Relaxed surfaces of Na4Al3Ge20 (Pm-3n)

Miller indices refer to the conventional cell with roughly a = 10.7 Å. A slab's termination, or an adsorbate's site, needn't be the most stable one. Unless it was free, the lattice is the bulk crystal's, which may come from another functional.

A (100) slab (6 Al, 40 Ge and 8 Na atoms), relaxed in r2SCAN+rVV10 with the first 21 atoms held:
54
Lattice="10.6685 0 0 0 10.6685 0 0 0 24.251" pbc="T T F"
Ge 3.287 0 10.269
Ge 7.381 0 10.269
Na 0 0 11.507
Na 5.334 2.667 11.507
Ge 1.237 3.287 11.507
Ge 9.431 3.287 11.507
Al 2.667 5.334 11.507
Al 8.001 5.334 11.507
Ge 1.237 7.381 11.507
Ge 9.431 7.381 11.507
Na 5.334 8.001 11.507
Ge 3.287 0 12.744
Ge 7.381 0 12.744
Ge 1.955 1.955 13.462
Ge 8.713 1.955 13.462
Ge 1.955 8.713 13.462
Ge 8.713 8.713 13.462
Ge 4.097 5.334 13.554
Ge 6.572 5.334 13.554
Al 5.334 0 14.174
Na 0 5.334 14.174
Ge 5.334 2.297 8.046
Ge 3.264 3.483 7.981
Ge 7.405 3.483 7.981
Ge 3.264 7.185 7.981
Ge 7.405 7.185 7.981
Ge 5.334 8.372 8.046
Ge 0 1.149 8.605
Ge 0 9.52 8.605
Al 5.334 0 8.907
Na 0 5.334 8.911
Ge 4.078 5.334 9.411
Ge 6.59 5.334 9.411
Ge 2.045 2.02 9.547
Ge 8.623 2.02 9.547
Ge 2.045 8.649 9.547
Ge 8.623 8.649 9.547
Ge 0 1.235 14.829
Ge 0 9.433 14.829
Ge 3.497 3.318 14.86
Ge 7.172 3.318 14.86
Ge 3.497 7.351 14.86
Ge 7.172 7.351 14.86
Ge 5.334 1.981 15.796
Ge 5.334 8.687 15.796
Na 2.953 0 16.283
Na 7.716 0 16.283
Al 0 2.95 16.619
Ge 2.061 4.163 16.65
Ge 8.608 4.163 16.65
Ge 2.061 6.506 16.65
Ge 8.608 6.506 16.65
Al 0 7.718 16.619
Na 5.334 5.334 16.753

A (211) slab (18 Al, 120 Ge and 24 Na atoms), relaxed in r2SCAN+rVV10 with the first 54 atoms held:
162
Lattice="15.0876 0 0 0 18.4784 0 0 0 27.381" pbc="T T F"
Ge 3.199 4.976 11.765
Ge 11.888 14.215 11.765
Al 5.658 4.62 12.018
Na 9.43 4.62 12.018
Na 5.658 13.859 12.018
Al 9.43 13.859 12.018
Ge 7.544 1.129 12.091
Ge 8.419 8.056 12.095
Ge 7.544 10.368 12.091
Ge 6.669 17.295 12.095
Ge 2.765 7.288 12.525
Ge 12.322 7.288 12.525
Ge 2.765 16.528 12.525
Ge 12.322 16.528 12.525
Ge 1.449 3.547 12.776
Ge 13.638 12.786 12.776
Ge 9.868 1.183 12.932
Ge 5.219 10.423 12.932
Ge 6.669 6.627 13.105
Ge 14.213 8.772 13.107
Ge 8.419 15.866 13.105
Ge 0.875 18.011 13.107
Ge 12.763 4.976 13.281
Ge 2.324 14.215 13.281
Ge 6.094 2.612 13.437
Ge 8.993 11.851 13.437
Ge 4.778 8.11 13.687
Ge 10.309 8.11 13.687
Ge 4.778 17.349 13.687
Ge 10.309 17.349 13.687
Ge 0 5.031 14.122
Ge 0.875 7.343 14.118
Ge 0 14.27 14.122
Ge 14.213 16.582 14.118
Al 1.886 1.54 14.195
Na 13.202 1.54 14.195
Na 1.886 10.779 14.195
Al 13.202 10.779 14.195
Ge 4.344 1.183 14.447
Ge 10.743 10.423 14.447
Ge 9.868 2.612 14.953
Ge 5.219 11.851 14.953
Na 7.544 0 15.284
Ge 7.544 3.387 15.284
Na 3.772 4.62 15.284
Al 11.316 4.62 15.284
Ge 7.544 5.852 15.284
Na 7.544 9.239 15.284
Ge 7.544 12.626 15.284
Al 3.772 13.859 15.284
Na 11.316 13.859 15.284
Ge 7.544 15.092 15.284
Ge 9.868 6.627 15.616
Ge 5.219 15.866 15.616
Ge 14.171 4.824 7.429
Ge 0.916 14.063 7.429
Ge 4.431 2.157 7.812
Ge 10.657 11.396 7.812
Ge 4.979 4.546 7.912
Ge 10.109 13.785 7.912
Al 2.102 1.567 8.037
Na 5.304 7.668 7.987
Al 12.985 10.806 8.037
Na 9.783 16.908 7.987
Ge 0.034 6.966 8.142
Ge 15.053 16.205 8.142
Na 13.024 1.745 8.151
Na 2.064 10.985 8.151
Ge 2.339 7.387 8.591
Ge 12.748 16.626 8.591
Ge 5.892 0.61 8.74
Ge 0.874 3.601 8.694
Ge 9.195 9.85 8.74
Ge 14.213 12.84 8.694
Ge 9.894 1.569 8.783
Ge 10.306 3.954 8.822
Ge 5.193 10.808 8.783
Ge 4.782 13.194 8.822
Ge 8.57 5.521 9.054
Ge 13.631 8.668 9.068
Ge 6.518 14.76 9.054
Ge 1.456 17.907 9.068
Ge 2.896 5.024 9.262
Ge 12.485 4.996 9.303
Ge 2.603 14.236 9.303
Ge 12.191 14.264 9.262
Ge 7.628 1.947 9.748
Ge 6.668 4.227 9.747
Ge 7.459 11.186 9.748
Ge 8.42 13.466 9.747
Al 9.461 7.66 9.828
Al 5.627 16.899 9.828
Ge 11.899 7.265 10.084
Ge 3.188 16.505 10.084
Ge 2.282 8.796 10.633
Ge 12.806 18.035 10.633
Ge 0.052 0.297 10.911
Al 11.279 1.561 10.918
Ge 0.078 2.764 10.896
Ge 15.035 9.537 10.911
Al 3.808 10.8 10.918
Ge 15.009 12.004 10.896
Na 3.94 1.784 11.092
Na 0.112 6.041 11.077
Na 11.148 11.023 11.092
Na 14.976 15.28 11.077
Ge 12.842 3.521 11.273
Ge 2.246 12.761 11.273
Na 13.331 7.693 16.126
Ge 4.305 8.091 16.12
Na 1.757 16.932 16.126
Ge 10.783 17.331 16.12
Ge 0.014 4.176 16.436
Al 1.866 7.678 16.361
Ge 15.074 13.415 16.436
Al 13.221 16.917 16.361
Ge 0.92 1.888 16.451
Ge 14.168 11.127 16.451
Ge 4.759 1.174 16.906
Ge 10.328 10.413 16.906
Ge 10.422 1.17 16.964
Ge 4.665 10.409 16.964
Ge 6.133 6.78 17.117
Ge 8.954 16.019 17.117
Ge 12.804 4.157 17.302
Ge 2.284 13.397 17.302
Ge 14.225 0.479 17.372
Ge 0.863 9.719 17.372
Ge 6.723 2.598 17.485
Ge 8.365 11.837 17.485
Ge 9.863 8.07 17.631
Ge 5.225 17.309 17.631
Ge 1.379 5.698 17.837
Ge 13.709 14.938 17.837
Ge 2.728 1.877 18.158
Na 9.785 4.249 18.206
Al 5.547 4.642 18.164
Ge 7.532 8.45 18.186
Ge 12.36 11.116 18.158
Na 5.303 13.488 18.206
Al 9.541 13.882 18.164
Ge 7.555 17.689 18.186
Ge 3.239 4.246 18.336
Ge 11.849 13.486 18.336
Ge 12.365 1.908 18.441
Ge 2.722 11.148 18.441
Ge 8.539 1.354 18.676
Ge 6.549 10.593 18.676
Ge 13.112 6.026 18.964
Ge 1.976 15.266 18.964
Ge 14.542 8.484 19.117
Ge 0.546 17.723 19.117
Al 11.769 8.026 19.247
Al 3.318 17.265 19.247
Na 2.691 8.209 19.511
Na 12.397 17.448 19.511
Na 0.1 3.077 19.581
Na 14.988 12.317 19.581
Ge 0.268 6.276 20.064
Ge 14.819 15.515 20.064
Ge 2.197 0.706 20.333
Ge 12.891 9.945 20.333

A (210) slab (18 Al, 120 Ge and 24 Na atoms), relaxed in r2SCAN+rVV10 with the first 67 atoms held:
162
Lattice="10.6685 0 0 0 23.8556 0 0 0 28.942" pbc="T T F"
Ge 1.237 3.301 11.627
Ge 9.431 3.301 11.627
Ge 1.955 5.646 11.943
Ge 8.713 5.646 11.943
Ge 0 7.158 11.99
Na 5.334 3.578 12.181
Na 2.667 9.542 12.181
Na 8.001 9.542 12.181
Na 5.334 15.506 12.181
Na 5.334 21.47 12.181
Ge 0 11.927 12.372
Ge 1.955 13.439 12.419
Ge 8.713 13.439 12.419
Ge 1.237 15.783 12.736
Ge 9.431 15.783 12.736
Ge 3.379 0.238 13.056
Ge 7.29 0.238 13.056
Ge 2.047 22.023 13.288
Ge 8.621 22.023 13.288
Al 5.334 7.157 13.374
Na 0 19.084 13.374
Ge 5.334 11.565 13.459
Ge 1.955 2.148 13.692
Ge 8.713 2.148 13.692
Ge 4.097 18.53 13.651
Ge 6.572 18.53 13.651
Ge 3.287 5.878 14.013
Ge 7.381 5.878 14.013
Ge 0 8.265 14.203
Ge 3.379 12.802 14.329
Ge 7.29 12.802 14.329
Ge 5.334 0.191 14.568
Na 0 4.771 14.567
Ge 5.334 9.351 14.566
Al 0 10.735 14.567
Al 2.667 16.699 14.567
Al 8.001 16.699 14.567
Al 0 22.663 14.567
Ge 3.379 20.596 14.805
Ge 7.29 20.596 14.805
Ge 0 1.278 14.93
Ge 3.287 3.664 15.12
Ge 7.381 3.664 15.12
Ge 1.955 7.395 15.441
Ge 8.713 7.395 15.441
Ge 4.097 14.868 15.482
Ge 6.572 14.868 15.482
Ge 5.334 21.833 15.675
Al 5.334 2.386 15.759
Ge 2.047 11.374 15.845
Ge 8.621 11.374 15.845
Na 0 14.313 15.759
Ge 3.379 9.304 16.078
Ge 7.29 9.304 16.078
Ge 1.237 17.614 16.398
Ge 9.431 17.614 16.398
Ge 1.955 19.959 16.714
Ge 8.713 19.959 16.714
Ge 0 21.471 16.761
Na 2.667 0 16.952
Na 8.001 0 16.952
Na 5.334 5.964 16.952
Na 5.334 11.928 16.952
Na 5.334 17.892 16.952
Ge 0 2.384 17.144
Ge 1.955 3.897 17.19
Ge 8.713 3.897 17.19
Ge 0 21.265 7.454
Ge 1.239 1.411 7.84
Ge 9.43 1.411 7.84
Na 5.334 7.307 7.776
Na 5.334 1.526 7.948
Na 2.475 19.277 8.035
Na 8.193 19.277 8.035
Na 5.334 13.45 8.084
Ge 1.63 22.946 8.091
Ge 9.039 22.946 8.091
Ge 2.023 7.572 8.339
Ge 8.646 7.572 8.339
Ge 5.334 20.991 8.295
Ge 1.937 11.816 8.722
Ge 8.732 11.816 8.722
Na 0 5.078 8.857
Ge 3.037 9.678 8.872
Ge 7.631 9.678 8.872
Na 0 14.545 8.913
Al 5.334 16.585 9.222
Ge 0 17.783 9.24
Ge 4.175 4.16 9.313
Ge 6.494 4.16 9.313
Ge 3.226 15.402 9.302
Ge 7.442 15.402 9.302
Ge 3.522 22.254 9.502
Ge 7.146 22.254 9.502
Al 2.567 2.292 9.742
Al 8.101 2.292 9.742
Al 0 8.396 9.734
Ge 5.334 9.722 9.835
Ge 5.334 18.984 9.798
Al 0 20.291 9.846
Ge 3.35 6.344 10.033
Ge 7.319 6.344 10.033
Ge 0 10.931 10.052
Ge 3.238 13.173 10.351
Ge 7.431 13.173 10.351
Na 0 0.082 10.693
Ge 4.096 0.504 10.689
Ge 6.573 0.504 10.689
Ge 1.87 16.96 10.652
Ge 8.798 16.96 10.652
Ge 5.334 7.526 10.929
Al 5.334 11.926 10.995
Ge 2.092 20.935 11.078
Ge 8.577 20.935 11.078
Ge 3.371 18.843 11.315
Ge 7.297 18.843 11.315
Ge 1.238 6.251 17.525
Ge 9.43 6.251 17.525
Ge 3.414 14.564 17.843
Ge 7.255 14.564 17.843
Ge 2.082 12.487 18.049
Ge 8.587 12.487 18.049
Na 0 9.589 18.057
Ge 5.334 2.01 18.211
Al 5.334 21.499 18.197
Ge 4.105 9.058 18.442
Ge 6.563 9.058 18.442
Ge 2.033 16.52 18.458
Ge 8.635 16.52 18.458
Ge 3.31 20.101 18.77
Ge 7.358 20.101 18.77
Ge 0 22.606 18.926
Ge 3.354 3.187 19.117
Ge 7.314 3.187 19.117
Ge 0 15.408 19.193
Al 0 1.209 19.398
Al 2.697 7.214 19.359
Al 7.972 7.214 19.359
Al 0 12.949 19.377
Ge 5.334 14.444 19.397
Ge 5.334 23.702 19.357
Ge 3.513 11.177 19.597
Ge 7.155 11.177 19.597
Na 0 19.092 19.609
Ge 4.192 5.342 19.839
Ge 6.477 5.342 19.839
Al 5.334 16.862 20.012
Ge 2.085 21.863 19.957
Ge 8.583 21.863 19.957
Ge 3.147 18.018 20.094
Ge 7.522 18.018 20.094
Ge 3.105 0.099 20.362
Ge 7.563 0.099 20.362
Na 0 4.579 20.462
Ge 1.944 2.125 20.87
Ge 8.725 2.125 20.87
Ge 5.334 12.404 20.869
Ge 1.171 8.31 20.956
Ge 9.497 8.31 20.956
Ge 1.591 10.682 21.085
Ge 9.078 10.682 21.085
Ge 0 12.363 21.887

A (111) slab (12 Al, 80 Ge and 16 Na atoms), relaxed in r2SCAN+rVV10 with the first 45 atoms held:
108
Lattice="15.0876 0 0 7.5438 13.0662 0 0 0 27.7532" pbc="T T F"
Ge 2.765 1.597 11.926
Ge 12.322 1.597 11.926
Ge 7.544 9.873 11.926
Ge 15.963 3.189 11.98
Ge 9.868 10.714 11.98
Ge 19.432 12.229 11.98
Na 13.202 5.444 12.337
Al 16.974 5.444 12.337
Al 11.316 8.711 12.337
Na 18.859 8.711 12.337
Na 13.202 11.977 12.337
Al 16.974 11.977 12.337
Ge 8.419 1.166 12.693
Ge 4.778 2.759 12.748
Ge 10.309 2.759 12.748
Ge 4.344 5.192 12.693
Ge 9.868 6.708 12.693
Ge 7.544 7.549 12.748
Ge 14.213 2.179 13.409
Ge 21.182 11.219 13.409
Ge 9.868 12.735 13.409
Ge 15.088 8.711 13.569
Na 7.544 4.355 13.877
Ge 0 0 14.184
Ge 15.963 6.532 14.344
Ge 12.763 9.042 14.344
Ge 16.537 10.558 14.344
Ge 7.544 1.162 15.006
Ge 4.778 5.952 15.006
Ge 10.309 5.952 15.006
Ge 5.219 2.003 15.06
Ge 10.743 3.519 15.06
Ge 6.669 7.545 15.06
Al 3.772 0 15.416
Na 11.316 0 15.416
Na 1.886 3.267 15.416
Al 13.202 3.267 15.416
Al 5.658 9.8 15.416
Na 9.43 9.8 15.416
Ge 14.213 5.522 15.773
Ge 12.322 7.114 15.827
Ge 17.853 7.114 15.827
Ge 18.287 9.548 15.773
Ge 12.763 11.063 15.773
Ge 15.088 11.904 15.827
Ge 0 0 7.903
Ge 12.671 0.369 8.029
Ge 1.528 1.909 8.029
Na 15.088 8.711 7.988
Ge 8.433 10.788 8.029
Na 17.357 4.77 8.052
Na 10.54 8.715 8.052
Na 17.365 12.647 8.052
Ge 12.71 6.658 8.384
Ge 18.054 7.678 8.384
Ge 14.498 11.796 8.384
Ge 14.57 5.516 9.523
Ge 18.113 9.86 9.523
Ge 12.58 10.757 9.523
Al 5.727 0.593 9.589
Ge 3.215 0.89 9.591
Ge 12.71 2.339 9.591
Al 11.711 4.663 9.589
Al 5.194 7.811 9.589
Ge 6.707 9.837 9.591
Ge 15.053 3.101 9.66
Ge 10.246 11.546 9.66
Ge 19.964 11.486 9.66
Ge 7.544 4.355 10.057
Ge 16.496 6.852 10.333
Ge 12.774 8.42 10.333
Ge 15.993 10.86 10.333
Na 0 0 10.936
Ge 15.088 8.711 11.124
Ge 6.714 2.226 11.245
Ge 9.803 4.702 11.245
Ge 6.114 6.139 11.245
Ge 8.913 2.626 16.48
Ge 5.362 4.034 16.48
Ge 8.357 6.405 16.48
Ge 0 0 16.645
Na 15.088 8.711 16.721
Ge 2.3 0.282 17.421
Ge 13.693 1.85 17.421
Ge 6.638 10.934 17.421
Ge 7.544 4.355 17.734
Na 5.585 0.734 18.131
Al 9.621 0.902 18.093
Al 3.514 4.283 18.093
Na 11.659 4.47 18.131
Ge 15.087 5.621 18.143
Na 5.387 7.862 18.131
Al 9.496 7.881 18.093
Ge 12.412 10.256 18.143
Ge 17.764 10.255 18.143
Ge 17.419 6.472 18.195
Ge 11.983 7.811 18.195
Ge 15.86 11.85 18.195
Ge 15.394 3.215 18.52
Ge 10.174 11.194 18.52
Ge 19.694 11.724 18.52
Ge 11.927 0.97 18.911
Ge 2.42 2.252 18.911
Ge 8.284 9.844 18.911
Ge 13.582 6.747 19.802
Ge 17.541 8.389 19.802
Ge 15.088 8.711 19.777
Ge 14.14 10.997 19.802

A (211) slab (18 Al, 120 Ge and 24 Na atoms), relaxed in r2SCAN+rVV10 with the first 56 atoms held:
162
Lattice="15.0876 0 0 0 18.4784 0 0 0 27.8862" pbc="T T F"
Ge 9.868 2.612 11.765
Ge 5.219 11.851 11.765
Na 7.544 0 12.097
Ge 7.544 3.387 12.097
Na 3.772 4.62 12.097
Al 11.316 4.62 12.097
Ge 7.544 5.852 12.097
Na 7.544 9.239 12.097
Ge 7.544 12.626 12.097
Al 3.772 13.859 12.097
Na 11.316 13.859 12.097
Ge 7.544 15.092 12.097
Ge 9.868 6.627 12.429
Ge 5.219 15.866 12.429
Ge 4.344 8.056 12.934
Ge 10.743 17.295 12.934
Al 1.886 7.699 13.186
Na 13.202 7.699 13.186
Na 1.886 16.939 13.186
Al 13.202 16.939 13.186
Ge 0.875 1.896 13.263
Ge 0 4.209 13.259
Ge 14.213 11.136 13.263
Ge 0 13.448 13.259
Ge 4.778 1.129 13.694
Ge 10.309 1.129 13.694
Ge 4.778 10.368 13.694
Ge 10.309 10.368 13.694
Ge 6.094 6.627 13.944
Ge 8.993 15.866 13.944
Ge 12.763 4.263 14.1
Ge 2.324 13.502 14.1
Ge 14.213 0.467 14.274
Ge 6.669 2.612 14.276
Ge 0.875 9.707 14.274
Ge 8.419 11.851 14.276
Ge 9.868 8.056 14.449
Ge 5.219 17.295 14.449
Ge 1.449 5.692 14.605
Ge 13.638 14.931 14.605
Ge 2.765 1.951 14.856
Ge 12.322 1.951 14.856
Ge 2.765 11.19 14.856
Ge 12.322 11.19 14.856
Ge 8.419 1.183 15.286
Ge 7.544 8.11 15.29
Ge 6.669 10.423 15.286
Ge 7.544 17.349 15.29
Al 5.658 4.62 15.364
Na 9.43 4.62 15.364
Na 5.658 13.859 15.364
Al 9.43 13.859 15.364
Ge 3.199 4.263 15.616
Ge 11.888 13.502 15.616
Ge 12.763 5.692 16.121
Ge 2.324 14.931 16.121
Ge 12.88 17.742 7.027
Ge 0.212 2.944 7.267
Na 4.595 15.403 7.329
Ge 2.425 13.358 7.646
Na 2.587 1.043 7.849
Na 0.023 15.572 7.823
Na 15.047 6.028 7.928
Al 11.713 1.168 8.103
Ge 0.488 11.893 8.168
Ge 14.466 0.774 8.276
Na 11.418 11.021 8.306
Ge 13.041 3.173 8.373
Ge 1.03 9.521 8.457
Al 3.061 11.136 8.523
Ge 8.503 7.922 8.725
Ge 11.955 14.154 8.8
Ge 6.581 17.136 8.759
Ge 3.157 5.006 8.92
Ge 12.303 7.272 8.858
Ge 7.525 0.86 9.116
Ge 7.502 10.095 9.092
Ge 2.696 16.74 9.106
Al 5.487 4.656 9.197
Na 9.731 4.996 9.206
Ge 12.367 16.555 9.191
Al 9.646 13.833 9.287
Ge 1.325 3.518 9.472
Ge 2.67 7.267 9.524
Ge 5.147 10.437 9.746
Ge 13.751 12.757 9.696
Ge 9.848 1.139 9.77
Ge 6.693 6.674 9.905
Ge 14.181 8.657 9.878
Ge 8.391 15.86 9.899
Ge 12.748 5.026 10.049
Ge 2.399 14.402 9.993
Ge 0.787 18.089 10.06
Ge 6.125 2.515 10.244
Ge 8.932 11.685 10.258
Ge 10.419 8.041 10.404
Ge 4.765 8.124 10.482
Ge 10.342 17.277 10.475
Ge 4.711 17.36 10.469
Ge 15.028 4.962 10.937
Ge 0.091 14.322 10.942
Ge 14.164 16.564 10.927
Al 1.88 1.615 11.031
Ge 0.744 7.258 11.05
Al 13.236 10.693 11.004
Ge 4.318 1.196 11.271
Na 13.267 1.623 11.266
Ge 10.77 10.353 11.27
Na 1.675 10.819 11.466
Na 0.116 3.189 16.313
Na 15.052 12.457 16.336
Na 11.094 16.694 16.315
Na 4.01 7.397 16.35
Al 11.326 7.697 16.405
Ge 0.042 8.915 16.448
Ge 0.018 6.446 16.468
Ge 15.049 15.681 16.472
Al 3.838 16.926 16.478
Ge 15.045 18.155 16.459
Ge 2.288 0.43 16.729
Ge 12.815 9.658 16.678
Ge 11.894 1.955 17.302
Ge 3.157 11.169 17.311
Al 5.604 10.828 17.538
Al 9.444 1.619 17.556
Ge 6.651 5.057 17.643
Ge 8.405 14.259 17.625
Ge 7.44 16.54 17.633
Ge 7.616 7.345 17.655
Ge 2.9 4.208 18.119
Ge 12.478 4.22 18.103
Ge 2.615 13.442 18.098
Ge 12.103 13.379 18.135
Ge 13.637 0.542 18.298
Ge 8.579 3.77 18.335
Ge 1.409 9.769 18.319
Ge 6.481 12.968 18.32
Ge 9.969 7.728 18.487
Ge 10.318 5.279 18.635
Ge 4.766 14.519 18.63
Ge 14.118 14.839 18.63
Ge 5.18 16.911 18.626
Ge 9.158 17.908 18.641
Ge 0.871 5.621 18.653
Ge 5.875 8.662 18.675
Ge 2.362 1.831 18.776
Ge 12.443 10.893 18.774
Ge 0.059 2.224 19.23
Ge 14.848 11.337 19.223
Na 2.026 16.787 19.162
Al 2.096 7.642 19.345
Al 12.966 16.899 19.351
Na 5.304 1.56 19.485
Ge 4.987 4.689 19.468
Ge 10.069 13.989 19.472
Ge 10.633 16.361 19.548
Ge 4.433 7.081 19.592
Na 12.954 7.183 19.769
Ge 0.753 13.462 19.763
Ge 14.209 4.364 19.938
Na 8.632 11.386 19.914
Ge 10.884 9.402 20.186

A (210) slab (18 Al, 120 Ge and 24 Na atoms), relaxed in r2SCAN+rVV10 with the first 60 atoms held:
162
Lattice="10.6685 0 0 0 23.8556 0 0 0 28.8134" pbc="T T F"
Ge 1.237 6.241 11.861
Ge 9.431 6.241 11.861
Ge 3.379 14.551 12.181
Ge 7.29 14.551 12.181
Ge 2.047 12.481 12.413
Ge 8.621 12.481 12.413
Na 0 9.542 12.499
Al 5.334 21.47 12.499
Ge 5.334 2.022 12.584
Ge 4.097 8.988 12.777
Ge 6.572 8.988 12.777
Ge 1.955 16.461 12.818
Ge 8.713 16.461 12.818
Ge 3.287 20.191 13.139
Ge 7.381 20.191 13.139
Ge 0 22.578 13.329
Ge 3.379 3.26 13.454
Ge 7.29 3.26 13.454
Al 0 1.193 13.692
Al 2.667 7.157 13.692
Al 8.001 7.157 13.692
Al 0 13.121 13.692
Ge 5.334 14.505 13.693
Na 0 19.084 13.692
Ge 5.334 23.664 13.691
Ge 3.379 11.053 13.93
Ge 7.29 11.053 13.93
Ge 0 15.591 14.055
Ge 3.287 17.978 14.246
Ge 7.381 17.978 14.246
Ge 4.097 5.326 14.608
Ge 6.572 5.326 14.608
Ge 1.955 21.708 14.567
Ge 8.713 21.708 14.567
Ge 5.334 12.291 14.8
Na 0 4.771 14.885
Al 5.334 16.699 14.885
Ge 2.047 1.832 14.971
Ge 8.621 1.832 14.971
Ge 3.379 23.618 15.203
Ge 7.29 23.618 15.203
Ge 1.237 8.072 15.523
Ge 9.431 8.072 15.523
Ge 1.955 10.417 15.84
Ge 8.713 10.417 15.84
Ge 0 11.929 15.886
Na 5.334 2.386 16.078
Na 5.334 8.349 16.078
Na 2.667 14.313 16.078
Na 8.001 14.313 16.078
Na 5.334 20.277 16.078
Ge 0 16.698 16.269
Ge 1.955 18.21 16.316
Ge 8.713 18.21 16.316
Ge 1.237 20.554 16.632
Ge 9.431 20.554 16.632
Ge 3.379 5.009 16.952
Ge 7.29 5.009 16.952
Ge 2.047 2.939 17.185
Ge 8.621 2.939 17.185
Ge 2.022 22.099 7.585
Ge 8.646 22.099 7.585
Ge 1.924 2.476 7.676
Ge 8.745 2.476 7.676
Na 0 4.927 7.774
Ge 3.091 0.324 7.892
Ge 7.577 0.324 7.892
Al 5.334 7.101 7.868
Na 0 19.803 8.083
Ge 0 8.073 8.236
Ge 4.158 18.631 8.26
Ge 6.511 18.631 8.26
Ge 5.334 11.726 8.379
Ge 3.163 12.839 8.414
Ge 7.506 12.839 8.414
Ge 3.513 5.899 8.824
Ge 7.156 5.899 8.824
Ge 5.334 0.23 8.948
Ge 5.334 9.355 8.887
Al 0 22.903 8.88
Ge 0 1.575 9.069
Ge 3.369 20.755 9.126
Ge 7.3 20.755 9.126
Al 0 10.296 9.331
Al 3.014 16.793 9.251
Al 7.655 16.793 9.251
Ge 3.244 3.603 9.489
Ge 7.425 3.603 9.489
Ge 1.865 7.415 9.799
Ge 8.804 7.415 9.799
Ge 4.09 14.682 9.808
Ge 6.579 14.682 9.808
Na 0 13.716 9.963
Ge 5.334 21.907 10.047
Al 5.334 2.403 10.113
Ge 2.102 11.358 10.188
Ge 8.567 11.358 10.188
Ge 3.397 9.266 10.415
Ge 7.271 9.266 10.415
Ge 1.237 17.639 10.743
Ge 9.432 17.639 10.743
Na 2.417 0.133 10.943
Na 8.252 0.133 10.943
Ge 1.946 20.018 11.038
Ge 8.722 20.018 11.038
Ge 0 21.566 11.081
Na 5.334 18.329 11.3
Na 5.334 11.967 11.441
Ge 0 2.379 11.458
Ge 1.93 3.893 11.547
Ge 8.739 3.893 11.547
Na 5.334 5.753 11.455
Al 5.334 11.869 17.237
Ge 5.334 16.382 17.318
Ge 1.925 6.89 17.585
Ge 8.743 6.89 17.585
Ge 4.094 23.365 17.574
Ge 6.574 23.365 17.574
Na 0 23.705 17.553
Ge 3.281 10.636 17.932
Ge 7.387 10.636 17.932
Na 0 9.725 18.212
Ge 0 12.982 18.164
Ge 3.335 17.507 18.248
Ge 7.333 17.507 18.248
Ge 5.334 14.142 18.273
Al 0 3.468 18.491
Ge 5.334 4.928 18.482
Al 0 15.487 18.533
Al 2.577 21.564 18.514
Al 8.092 21.564 18.514
Ge 3.52 1.625 18.752
Ge 7.149 1.625 18.752
Ge 0 5.989 18.822
Ge 4.174 19.696 18.944
Ge 6.494 19.696 18.944
Ge 3.175 8.442 19.036
Ge 7.493 8.442 19.036
Al 5.334 7.279 19.227
Ge 1.952 12.1 19.433
Ge 8.717 12.1 19.433
Na 0 18.75 19.508
Ge 3.206 14.204 19.603
Ge 7.463 14.204 19.603
Ge 5.334 2.886 19.952
Ge 2.02 16.285 19.975
Ge 8.649 16.285 19.975
Ge 1.644 0.906 20.169
Ge 9.024 0.906 20.169
Na 5.334 22.337 20.308
Ge 1.24 22.448 20.41
Ge 9.429 22.448 20.41
Na 2.438 4.498 20.462
Na 8.23 4.498 20.462
Na 5.334 11.917 20.504
Na 5.334 16.55 20.527
Ge 1.436 8.749 20.804
Ge 9.233 8.749 20.804
Ge 0 2.555 20.877
Ge 0 6.761 21.272
Ge 1.283 11.043 21.617
Ge 9.386 11.043 21.617
